Relaxed structures: P-4m2 AlGaAs2(100) [zincblende (110)] on R-3c AlF3(10-14)

3 cells of AlGaAs2(100) on 2 of AlF3(10-14), with [011] along [20-2-1]; the film is strained by −0.2% and −2.1% in the plane and +0.8% along its normal. The learned potential PET-MAD placed the film on the substrate, for up to three pairs of terminations. DFT then relaxed up to 6 Å on each side of the interface, with the rest of the substrate held and the rest of the film rigid, and the same atoms of each slab alone.

The interface (50 Al, 36 As, 96 F and 18 Ga atoms), relaxed in r2SCAN+rVV10:
200
Lattice="0 6.9255 0 -9.5902 0 0 0 0 57.6" pbc="T T F"
F -7.95 1.26 6.888
F -3.155 1.26 6.888
F -6.472 4.708 6.867
F -1.677 4.708 6.867
Al -7.239 1.037 8.357
Al -2.444 1.037 8.357
Al -7.151 4.495 8.352
Al -2.356 4.495 8.352
F -6.693 2.757 8.457
F -1.898 2.757 8.457
F -7.683 6.22 8.455
F -2.888 6.22 8.455
F -5.718 0.62 9.216
F -0.922 0.62 9.216
F -8.667 4.078 9.216
F -3.872 4.078 9.216
F -8.187 1.332 9.825
F -3.392 1.332 9.825
F -6.195 4.795 9.816
F -1.4 4.795 9.816
Al -4.818 0.869 10.783
Al -0.022 0.869 10.783
F -5.299 2.608 10.804
F -0.504 2.608 10.804
Al -9.569 4.331 10.781
Al -4.774 4.331 10.781
F -9.09 6.071 10.803
F -4.295 6.071 10.803
F -6.269 0.449 11.748
F -1.473 0.449 11.748
F -8.12 3.911 11.75
F -3.325 3.911 11.75
F -8.658 1.129 12.3
F -3.863 1.129 12.3
F -5.729 4.591 12.298
F -0.934 4.591 12.298
Al -7.193 0.713 13.277
Al -2.398 0.713 13.277
F -6.708 2.445 13.277
F -1.913 2.445 13.277
Al -7.193 4.176 13.277
Al -2.398 4.176 13.277
F -7.677 5.907 13.277
F -2.882 5.907 13.277
F -5.752 0.306 14.272
F -0.957 0.306 14.272
F -8.634 3.769 14.272
F -3.839 3.769 14.272
F -8.149 0.977 14.776
F -3.354 0.977 14.776
F -6.236 4.44 14.776
F -1.441 4.44 14.776
Al -4.795 0.571 15.771
Al 0 0.571 15.771
F -5.28 2.302 15.771
F -0.484 2.302 15.771
Al -4.795 4.033 15.771
Al 0 4.033 15.771
F -9.106 5.765 15.771
F -4.311 5.765 15.771
F -6.236 0.164 16.767
F -1.441 0.164 16.767
F -8.149 3.627 16.767
F -3.354 3.627 16.767
F -8.634 0.835 17.27
F -3.839 0.835 17.27
F -5.752 4.298 17.27
F -0.957 4.298 17.27
Al -7.193 0.428 18.266
Al -2.398 0.428 18.266
F -6.708 2.159 18.266
F -1.913 2.159 18.266
Al -7.193 3.891 18.266
Al -2.398 3.891 18.266
F -7.677 5.622 18.266
F -2.882 5.622 18.266
F -5.752 0.021 19.261
F -0.957 0.021 19.261
F -8.634 3.484 19.261
F -3.839 3.484 19.261
F -8.149 0.692 19.765
F -3.354 0.692 19.765
F -6.236 4.155 19.765
F -1.441 4.155 19.765
Al -4.795 0.285 20.76
Al 0 0.285 20.76
F -5.28 2.017 20.76
F -0.484 2.017 20.76
Al -4.795 3.748 20.76
Al 0 3.748 20.76
F -9.106 5.479 20.76
F -4.311 5.479 20.76
F -8.144 3.338 21.733
F -6.264 6.797 21.682
F -3.355 3.347 21.779
F -1.431 6.794 21.802
F -3.848 0.544 22.276
F -8.628 0.551 22.262
F -5.745 4.027 22.267
F -0.94 4.012 22.268
Al -7.139 0.142 23.215
F -6.696 1.887 23.189
Al -7.216 3.617 23.227
F -7.678 5.356 23.245
Al -2.438 0.138 23.309
F -1.887 1.865 23.259
Al -2.361 3.588 23.269
F -2.863 5.307 23.277
F -5.657 6.582 24.07
F -3.762 2.975 24.268
F -8.644 3.337 24.259
F -0.978 6.824 24.335
F -8.048 0.52 24.732
F -6.269 3.759 24.747
F -1.445 3.899 24.803
F -3.378 0.249 24.857
Al -4.861 3.245 25.6
F -4.241 4.9 25.604
Al -9.478 0.231 25.691
F -5.322 1.525 25.665
F -9.179 5.444 25.707
F -0.239 1.937 25.811
Al -9.543 3.698 25.817
Al -4.944 6.593 25.778
F -6.441 6.023 26.343
F -7.972 3.73 26.721
F -0.961 0.066 27.07
F -4.662 3.106 27.325
As -1.064 3.938 28.184
As -4.06 6.619 28.201
As -7.489 1.369 28.276
Al -8.253 3.629 28.543
Al -1.715 6.244 28.526
Al -5.137 1.815 28.62
Ga -4.907 5.327 30.2
Ga -1.736 2.818 30.293
As -7.322 5.087 30.289
Ga -8.082 0.478 30.398
As -0.911 0.535 30.434
As -4.146 3.008 30.44
As -0.924 4 32.316
As -4.155 6.359 32.322
As -7.321 1.68 32.38
Al -4.908 1.75 32.387
Al -8.078 4 32.355
Al -1.736 6.309 32.395
Ga -8.1 0.567 34.376
As -0.932 0.56 34.376
As -4.128 2.869 34.376
Ga -1.706 2.875 34.376
As -7.325 5.178 34.376
Ga -4.903 5.184 34.376
As -7.308 1.711 36.39
Al -4.891 1.715 36.39
Al -8.088 4.024 36.39
As -0.915 4.02 36.39
As -4.112 6.328 36.39
Al -1.695 6.332 36.39
Ga -8.1 0.567 38.404
As -0.932 0.56 38.403
As -4.128 2.869 38.403
Ga -1.706 2.875 38.404
As -7.325 5.178 38.403
Ga -4.903 5.184 38.404
As -7.308 1.711 40.417
Al -4.891 1.715 40.417
Al -8.088 4.024 40.417
As -0.915 4.02 40.417
As -4.112 6.328 40.417
Al -1.695 6.332 40.417
Ga -8.1 0.567 42.431
As -0.932 0.56 42.43
As -4.128 2.869 42.43
Ga -1.706 2.875 42.431
As -7.325 5.178 42.43
Ga -4.903 5.184 42.431
As -7.308 1.711 44.444
Al -4.891 1.715 44.444
Al -8.088 4.024 44.444
As -0.915 4.02 44.444
As -4.112 6.328 44.444
Al -1.695 6.332 44.444
Ga -8.1 0.542 46.433
Ga -1.707 2.85 46.433
Ga -4.904 5.159 46.433
As -0.941 0.524 46.482
As -4.138 2.832 46.482
As -7.335 5.141 46.482
As -7.309 1.717 48.44
As -0.916 4.026 48.44
As -4.112 6.334 48.44
Al -4.888 1.724 48.571
Al -8.084 4.032 48.571
Al -1.691 6.34 48.571
Ga -8.339 0.212 50.017
Ga -1.946 2.52 50.017
Ga -5.143 4.829 50.017
As -1.031 0.41 50.724
As -4.228 2.719 50.724
As -7.425 5.027 50.724

The strained slab of P-4m2 AlGaAs2(100) [zincblende (110)] alone (18 Al, 36 As and 18 Ga atoms), relaxed in r2SCAN+rVV10:
72
Lattice="0 6.9255 0 -9.5902 0 0 0 0 35.84" pbc="T T F"
As -6.819 1.79 6.596
As -0.426 4.098 6.596
As -3.623 6.407 6.596
Al -9.112 1.973 7.271
Al -2.719 4.282 7.271
Al -5.916 6.59 7.271
Ga -2.975 0.457 8.769
Ga -6.172 2.766 8.769
Ga -9.369 5.074 8.769
As -0.544 0.477 8.871
As -3.741 2.786 8.871
As -6.938 5.094 8.871
As -6.928 1.653 10.85
As -0.535 3.961 10.85
As -3.732 6.27 10.85
Al -9.356 1.638 10.889
Al -2.963 3.946 10.889
Al -6.16 6.255 10.888
Ga -2.966 0.472 12.886
As -0.543 0.478 12.885
Ga -6.162 2.78 12.886
As -3.74 2.787 12.885
Ga -9.359 5.089 12.886
As -6.937 5.095 12.885
Al -9.37 1.632 14.899
As -6.954 1.636 14.899
Al -2.977 3.941 14.899
As -0.56 3.944 14.899
Al -6.174 6.249 14.899
As -3.757 6.253 14.899
Ga -2.966 0.472 16.913
As -0.543 0.478 16.912
Ga -6.162 2.78 16.913
As -3.74 2.787 16.912
Ga -9.359 5.089 16.913
As -6.937 5.095 16.912
Al -9.37 1.632 18.926
As -6.954 1.636 18.927
Al -2.977 3.941 18.926
As -0.56 3.944 18.927
Al -6.174 6.249 18.926
As -3.757 6.253 18.927
Ga -2.966 0.472 20.94
As -0.543 0.478 20.94
Ga -6.162 2.78 20.94
As -3.74 2.787 20.94
Ga -9.359 5.089 20.94
As -6.937 5.095 20.94
Al -9.37 1.632 22.954
As -6.954 1.636 22.954
Al -2.977 3.941 22.954
As -0.56 3.944 22.954
Al -6.174 6.249 22.954
As -3.757 6.253 22.954
Ga -2.965 0.497 24.942
Ga -6.162 2.805 24.942
Ga -9.358 5.114 24.942
As -0.534 0.515 24.991
As -3.73 2.824 24.991
As -6.927 5.132 24.991
As -6.953 1.63 26.95
As -0.559 3.939 26.95
As -3.756 6.247 26.95
Al -9.374 1.624 27.081
Al -2.981 3.932 27.081
Al -6.178 6.241 27.081
Ga -2.726 0.827 28.527
Ga -5.923 3.136 28.527
Ga -9.119 5.444 28.527
As -0.444 0.628 29.234
As -3.641 2.937 29.234
As -6.838 5.245 29.234

The interface (50 Al, 36 As, 96 F and 18 Ga atoms), relaxed in r2SCAN+rVV10:
200
Lattice="0 6.9255 0 -9.5902 0 0 0 0 57.6" pbc="T T F"
F -7.52 1.108 6.755
F -2.725 1.108 6.755
F -6.388 4.782 6.992
F -1.593 4.782 6.992
Al -7.21 1 8.365
Al -2.415 1 8.365
Al -7.179 4.502 8.422
Al -2.384 4.502 8.422
F -6.756 2.754 8.485
F -1.961 2.754 8.485
F -7.77 6.205 8.506
F -2.975 6.205 8.506
F -5.715 0.606 9.26
F -0.92 0.606 9.26
F -8.71 4.073 9.259
F -3.915 4.073 9.259
F -8.21 1.327 9.812
F -3.415 1.327 9.812
F -6.23 4.785 9.891
F -1.435 4.785 9.891
Al -4.813 0.862 10.825
Al -0.018 0.862 10.825
F -5.307 2.594 10.843
F -0.512 2.594 10.843
Al -9.578 4.321 10.835
Al -4.783 4.321 10.835
F -9.1 6.06 10.857
F -4.305 6.06 10.857
F -6.276 0.455 11.792
F -1.481 0.455 11.792
F -8.109 3.909 11.794
F -3.314 3.909 11.794
F -8.633 1.135 12.322
F -3.838 1.135 12.322
F -5.738 4.587 12.348
F -0.943 4.587 12.348
Al -7.193 0.713 13.328
Al -2.398 0.713 13.328
F -6.708 2.445 13.328
F -1.913 2.445 13.328
Al -7.193 4.176 13.328
Al -2.398 4.176 13.328
F -7.677 5.907 13.328
F -2.882 5.907 13.328
F -5.752 0.306 14.323
F -0.957 0.306 14.323
F -8.634 3.769 14.323
F -3.839 3.769 14.323
F -8.149 0.977 14.828
F -3.354 0.977 14.828
F -6.236 4.44 14.828
F -1.441 4.44 14.828
Al -4.795 0.571 15.823
Al 0 0.571 15.823
F -5.28 2.302 15.823
F -0.484 2.302 15.823
Al -4.795 4.033 15.823
Al 0 4.033 15.823
F -9.106 5.765 15.823
F -4.311 5.765 15.823
F -6.236 0.164 16.818
F -1.441 0.164 16.818
F -8.149 3.627 16.818
F -3.354 3.627 16.818
F -8.634 0.835 17.322
F -3.839 0.835 17.322
F -5.752 4.298 17.322
F -0.957 4.298 17.322
Al -7.193 0.428 18.317
Al -2.398 0.428 18.317
F -6.708 2.159 18.317
F -1.913 2.159 18.317
Al -7.193 3.891 18.317
Al -2.398 3.891 18.317
F -7.677 5.622 18.317
F -2.882 5.622 18.317
F -5.752 0.021 19.312
F -0.957 0.021 19.312
F -8.634 3.484 19.312
F -3.839 3.484 19.312
F -8.149 0.692 19.816
F -3.354 0.692 19.816
F -6.236 4.155 19.816
F -1.441 4.155 19.816
Al -4.795 0.285 20.811
Al 0 0.285 20.811
F -5.28 2.017 20.811
F -0.484 2.017 20.811
Al -4.795 3.748 20.811
Al 0 3.748 20.811
F -9.106 5.479 20.811
F -4.311 5.479 20.811
F -8.116 3.349 21.743
F -3.351 3.332 21.817
F -6.237 6.793 21.791
F -1.445 6.791 21.827
F -8.63 0.54 22.325
F -3.862 0.549 22.334
F -5.758 4.019 22.322
F -0.959 4.018 22.307
Al -2.435 0.126 23.32
Al -7.149 0.152 23.299
F -6.705 1.883 23.273
F -1.898 1.851 23.304
Al -7.241 3.607 23.287
Al -2.369 3.59 23.319
F -2.913 5.311 23.302
F -7.655 5.363 23.318
F -8.777 3.302 24.12
F -3.789 3.047 24.315
F -5.731 6.644 24.308
F -1.01 6.647 24.346
F -8.073 0.521 24.82
F -6.268 3.767 24.812
F -3.35 0.311 24.875
F -1.498 3.939 24.866
Al -9.53 0.15 25.677
F -0.613 1.785 25.651
Al -4.83 3.3 25.697
F -4.367 5.021 25.666
F -5.244 1.594 25.841
Al -9.546 3.561 25.81
F -9.133 5.354 25.775
Al -4.799 6.754 25.882
F -8.068 2.978 26.372
F -6.288 6.212 26.808
F -3.836 3.172 27.147
F -9.443 0.312 27.405
As -3.606 6.417 28.23
As -0.679 3.738 28.283
As -6.764 1.86 28.535
Al -3.043 4.048 28.571
Al -9.132 1.61 28.73
Al -6.019 6.529 28.655
Ga -9.395 4.996 30.313
Ga -2.981 0.548 30.401
As -6.959 5.105 30.411
As -0.572 0.386 30.527
As -3.772 2.849 30.538
Ga -6.184 2.792 30.609
As -0.532 3.926 32.434
As -3.777 6.279 32.43
Al -9.392 1.599 32.501
Al -2.95 3.974 32.516
Al -6.213 6.24 32.465
As -6.981 1.622 32.556
Ga -2.985 0.469 34.499
As -0.562 0.476 34.499
Ga -6.181 2.778 34.499
As -3.759 2.784 34.499
Ga -9.378 5.086 34.499
As -6.955 5.093 34.499
Al -9.389 1.629 36.513
As -6.972 1.633 36.513
Al -2.996 3.938 36.513
As -0.579 3.942 36.513
Al -6.192 6.247 36.513
As -3.776 6.25 36.513
Ga -2.985 0.469 38.527
As -0.562 0.476 38.526
Ga -6.181 2.778 38.527
As -3.759 2.784 38.526
Ga -9.378 5.086 38.527
As -6.955 5.093 38.526
Al -9.389 1.629 40.54
As -6.972 1.633 40.54
Al -2.996 3.938 40.54
As -0.579 3.942 40.54
Al -6.192 6.247 40.54
As -3.776 6.25 40.54
Ga -2.985 0.469 42.554
As -0.562 0.476 42.553
Ga -6.181 2.778 42.554
As -3.759 2.784 42.553
Ga -9.378 5.086 42.554
As -6.955 5.093 42.553
Al -9.389 1.629 44.567
As -6.972 1.633 44.567
Al -2.996 3.938 44.567
As -0.579 3.942 44.567
Al -6.192 6.247 44.567
As -3.776 6.25 44.567
Ga -2.984 0.494 46.556
As -0.552 0.512 46.605
Ga -6.18 2.803 46.556
As -3.749 2.821 46.605
Ga -9.377 5.111 46.556
As -6.946 5.129 46.605
As -6.972 1.627 48.563
As -0.578 3.936 48.563
As -3.775 6.245 48.563
Al -9.393 1.621 48.694
Al -3 3.93 48.694
Al -6.197 6.238 48.694
Ga -2.745 0.825 50.14
Ga -5.941 3.133 50.14
Ga -9.138 5.442 50.14
As -0.463 0.626 50.847
As -3.659 2.934 50.847
As -6.856 5.243 50.847

The interface (50 Al, 36 As, 96 F and 18 Ga atoms), relaxed in r2SCAN+rVV10:
200
Lattice="0 6.9255 0 -9.5902 0 0 0 0 57.6" pbc="T T F"
F -6.761 4.644 6.733
F -1.966 4.644 6.733
F -7.792 1.222 6.796
F -2.997 1.222 6.796
Al -7.208 1.036 8.319
Al -2.413 1.036 8.319
Al -7.195 4.487 8.304
Al -2.4 4.487 8.304
F -6.686 2.762 8.437
F -1.89 2.762 8.437
F -7.676 6.228 8.44
F -2.881 6.228 8.44
F -5.689 0.614 9.169
F -0.893 0.614 9.169
F -8.694 4.067 9.171
F -3.899 4.067 9.171
F -8.18 1.339 9.777
F -3.385 1.339 9.777
F -6.201 4.794 9.751
F -1.406 4.794 9.751
Al -4.806 0.865 10.738
Al -0.011 0.865 10.738
Al -9.583 4.33 10.733
Al -4.788 4.33 10.733
F -5.294 2.599 10.768
F -0.499 2.599 10.768
F -9.085 6.067 10.756
F -4.29 6.067 10.756
F -6.263 0.437 11.701
F -1.468 0.437 11.701
F -8.127 3.915 11.708
F -3.332 3.915 11.708
F -5.745 4.593 12.243
F -0.95 4.593 12.243
F -8.654 1.125 12.252
F -3.859 1.125 12.252
Al -7.193 0.713 13.23
Al -2.398 0.713 13.23
F -6.708 2.445 13.23
F -1.913 2.445 13.23
Al -7.193 4.176 13.23
Al -2.398 4.176 13.23
F -7.677 5.907 13.23
F -2.882 5.907 13.23
F -5.752 0.306 14.225
F -0.957 0.306 14.225
F -8.634 3.769 14.225
F -3.839 3.769 14.225
F -8.149 0.977 14.729
F -3.354 0.977 14.729
F -6.236 4.44 14.729
F -1.441 4.44 14.729
Al -4.795 0.571 15.724
Al 0 0.571 15.724
F -5.28 2.302 15.724
F -0.484 2.302 15.724
Al -4.795 4.033 15.724
Al 0 4.033 15.724
F -9.106 5.765 15.724
F -4.311 5.765 15.724
F -6.236 0.164 16.719
F -1.441 0.164 16.719
F -8.149 3.627 16.719
F -3.354 3.627 16.719
F -8.634 0.835 17.223
F -3.839 0.835 17.223
F -5.752 4.298 17.223
F -0.957 4.298 17.223
Al -7.193 0.428 18.218
Al -2.398 0.428 18.218
F -6.708 2.159 18.218
F -1.913 2.159 18.218
Al -7.193 3.891 18.218
Al -2.398 3.891 18.218
F -7.677 5.622 18.218
F -2.882 5.622 18.218
F -5.752 0.021 19.214
F -0.957 0.021 19.214
F -8.634 3.484 19.214
F -3.839 3.484 19.214
F -8.149 0.692 19.718
F -3.354 0.692 19.718
F -6.236 4.155 19.718
F -1.441 4.155 19.718
Al -4.795 0.285 20.713
Al 0 0.285 20.713
F -5.28 2.017 20.713
F -0.484 2.017 20.713
Al -4.795 3.748 20.713
Al 0 3.748 20.713
F -9.106 5.479 20.713
F -4.311 5.479 20.713
F -3.328 3.354 21.654
F -1.426 6.783 21.693
F -8.168 3.358 21.754
F -6.184 6.819 21.821
F -3.819 0.586 22.155
F -5.78 3.99 22.221
F -0.946 4.056 22.198
F -8.632 0.548 22.255
Al -2.406 0.177 23.134
F -1.903 1.891 23.119
Al -2.378 3.621 23.136
F -2.849 5.366 23.178
Al -7.2 0.17 23.301
F -6.693 1.868 23.308
Al -7.24 3.615 23.319
F -7.663 5.387 23.286
F -3.849 3.299 24.096
F -1.042 6.77 24.261
F -8.536 3.222 24.357
F -3.443 0.487 24.528
F -5.878 6.734 24.518
F -1.479 3.779 24.666
F -6.133 3.99 24.751
F -8.246 0.364 24.882
Al -0.126 0.09 25.743
F -5.154 1.891 25.699
Al -4.648 3.612 25.656
Al -4.653 0.194 25.785
F -4.237 5.37 25.814
F -0.869 1.681 26.012
F -0.374 5.269 26.043
F -3.027 3.173 26.44
Al -1.198 3.534 26.402
F -3.195 0.664 26.855
F -5.528 3.765 27.233
F -9.188 0.019 27.456
As -5.834 0.503 28.246
As -8.896 3.333 28.245
Al -6.463 2.874 28.462
As -2.316 5.192 28.494
Al -3.428 0.406 28.617
Al -9.575 5.634 28.738
Ga -0.016 2.12 30.337
As -2.442 1.83 30.373
As -5.666 4.121 30.433
Ga -6.388 6.458 30.43
Ga -3.213 4.134 30.454
As -8.766 6.75 30.646
As -5.605 0.741 32.436
As -8.852 3.131 32.446
Al -3.187 0.752 32.455
Al -6.424 3.05 32.475
As -2.47 5.345 32.456
Al -0.053 5.429 32.492
As -2.446 1.923 34.474
Ga -0.023 1.929 34.475
As -5.642 4.231 34.474
Ga -3.22 4.238 34.475
As -8.839 6.54 34.474
Ga -6.416 6.546 34.475
As -5.625 0.765 36.489
Al -3.209 0.769 36.489
As -8.822 3.074 36.489
Al -6.405 3.078 36.489
As -2.429 5.382 36.489
Al -0.012 5.386 36.489
As -2.446 1.923 38.502
Ga -0.023 1.929 38.502
As -5.642 4.231 38.502
Ga -3.22 4.238 38.502
As -8.839 6.54 38.502
Ga -6.416 6.546 38.502
As -5.625 0.765 40.516
Al -3.209 0.769 40.516
As -8.822 3.074 40.516
Al -6.405 3.078 40.516
As -2.429 5.382 40.516
Al -0.012 5.386 40.516
As -2.446 1.923 42.529
Ga -0.023 1.929 42.53
As -5.642 4.231 42.529
Ga -3.22 4.238 42.53
As -8.839 6.54 42.529
Ga -6.416 6.546 42.53
As -5.625 0.765 44.543
Al -3.209 0.769 44.543
As -8.822 3.074 44.543
Al -6.405 3.078 44.543
As -2.429 5.382 44.543
Al -0.012 5.386 44.543
Ga -0.024 1.904 46.531
Ga -3.221 4.213 46.531
Ga -6.417 6.521 46.531
As -2.455 1.886 46.581
As -5.652 4.195 46.581
As -8.849 6.503 46.581
As -5.626 0.771 48.539
As -8.823 3.079 48.539
As -2.429 5.388 48.539
Al -3.204 0.777 48.67
Al -6.401 3.086 48.67
Al -0.008 5.394 48.67
Ga -0.263 1.574 50.116
Ga -3.459 3.882 50.116
Ga -6.656 6.191 50.116
As -2.545 1.773 50.823
As -5.741 4.081 50.823
As -8.938 6.39 50.823
